Relaxed surfaces of Zr3ScN5 (Cm)

Miller indices refer to the conventional cell with roughly a = 10.7 Å, b = 3.2 Å, c = 7.9 Å, beta = 119.5°. A slab's termination, or an adsorbate's site, needn't be the most stable one. Unless it was free, the lattice is the bulk crystal's, which may come from another functional.

A (201) slab (20 N, 4 Sc and 12 Zr atoms), relaxed in r2SCAN with the first 16 atoms held:
36
Lattice="3.2295 0 0 1.6148 11.9334 0 0 0 26.4903" pbc="T T F"
Zr 1.615 7.209 11.03
N 3.23 5.557 11.115
Zr 1.615 4.07 11.509
N 3.23 2.465 11.708
Sc 1.615 0.769 11.888
Zr 3.23 9.595 12.423
N 1.615 11.211 12.363
N 1.615 8.26 12.854
N 1.615 4.104 13.636
Zr 3.23 2.789 14.098
N 1.615 1.137 14.183
Zr 1.615 11.584 14.577
N 3.23 9.978 14.776
Sc 1.615 8.283 14.956
N 3.23 6.791 15.431
Zr 1.615 5.175 15.491
N 3.23 0.895 7.548
Zr 3.23 11.631 8.004
N 1.615 9.846 8.074
Zr 3.23 8.489 8.504
N 1.615 6.835 8.726
Sc 3.23 5.271 8.959
N 1.615 3.759 9.237
Zr 3.23 2.057 9.259
N 1.615 0.742 9.787
N 3.23 8.539 10.551
N 3.23 3.86 15.9
N 1.615 11.659 16.688
N 1.615 8.638 17.311
Zr 3.23 10.347 17.265
Zr 3.23 7.092 17.511
N 1.615 5.643 17.756
Sc 3.23 3.824 17.999
N 1.615 2.488 18.401
Zr 3.23 0.807 18.499
N 3.23 11.487 18.936

A (001) slab (10 N, 2 Sc and 6 Zr atoms), relaxed in r2SCAN with the first 8 atoms held:
18
Lattice="3.2295 0 0 -1.6148 5.3807 0 0 0 26.8814" pbc="T T F"
Sc 0 4.63 10.837
N 0 0.745 11.297
Zr 1.615 2.107 12.17
N 0 3.45 12.577
N 1.615 1.93 14.304
Zr 0 3.273 14.674
N 1.615 4.679 15.546
Zr 1.615 0.744 16.071
N 0 2.906 7.549
Zr 1.615 4.049 8.045
N 1.614 0.227 8.737
Zr 0 1.619 9.207
N 1.615 3.157 9.975
N 0 2.179 16.81
Sc 1.615 3.765 17.69
N 0 5.209 18.067
Zr 0 1.347 18.844
N 1.615 2.486 19.301

A (101) slab (25 N, 5 Sc and 15 Zr atoms), relaxed in r2SCAN with the first 9 atoms held:
45
Lattice="3.2295 0 0 0 16.639 0 0 0 24.1935" pbc="T T F"
Zr 0 0.502 11.901
Sc 0 3.655 11.949
N 1.615 2.102 12.141
N 1.615 5.355 12.084
N 1.615 8.503 12.072
N 1.615 11.52 12.081
N 1.615 15.749 12.079
Zr 0 6.969 12.185
Zr 0 10.143 12.293
N 1.615 1.531 7.658
N 1.615 4.543 7.714
N 1.615 9.071 7.71
Zr 0 10.282 7.664
N 1.615 12.031 7.724
Sc 0 13.532 7.718
N 1.615 15.12 7.779
Zr 0 0.139 7.85
Zr 0 3.301 7.924
Zr 1.615 5.355 9.623
Sc 1.615 8.477 9.701
N 0 3.961 9.886
N 0 7.009 9.913
N 0 10.326 9.854
N 0 13.438 9.872
N 0 16.464 9.887
Zr 1.615 11.868 9.998
Zr 1.615 15.057 10.093
Zr 1.615 12.174 14.113
Sc 1.615 15.389 14.121
N 0 0.364 14.32
N 0 3.595 14.319
N 0 6.685 14.291
N 0 10.826 14.261
Zr 1.615 2.156 14.435
N 0 13.828 14.377
Zr 1.615 5.32 14.584
Zr 0 7.388 16.288
Sc 0 10.431 16.349
N 1.615 1.574 16.44
N 1.615 12.235 16.418
Zr 0 13.717 16.441
Zr 0 0.324 16.466
N 1.615 6.094 16.459
N 1.615 9.062 16.51
N 1.615 15.261 16.539
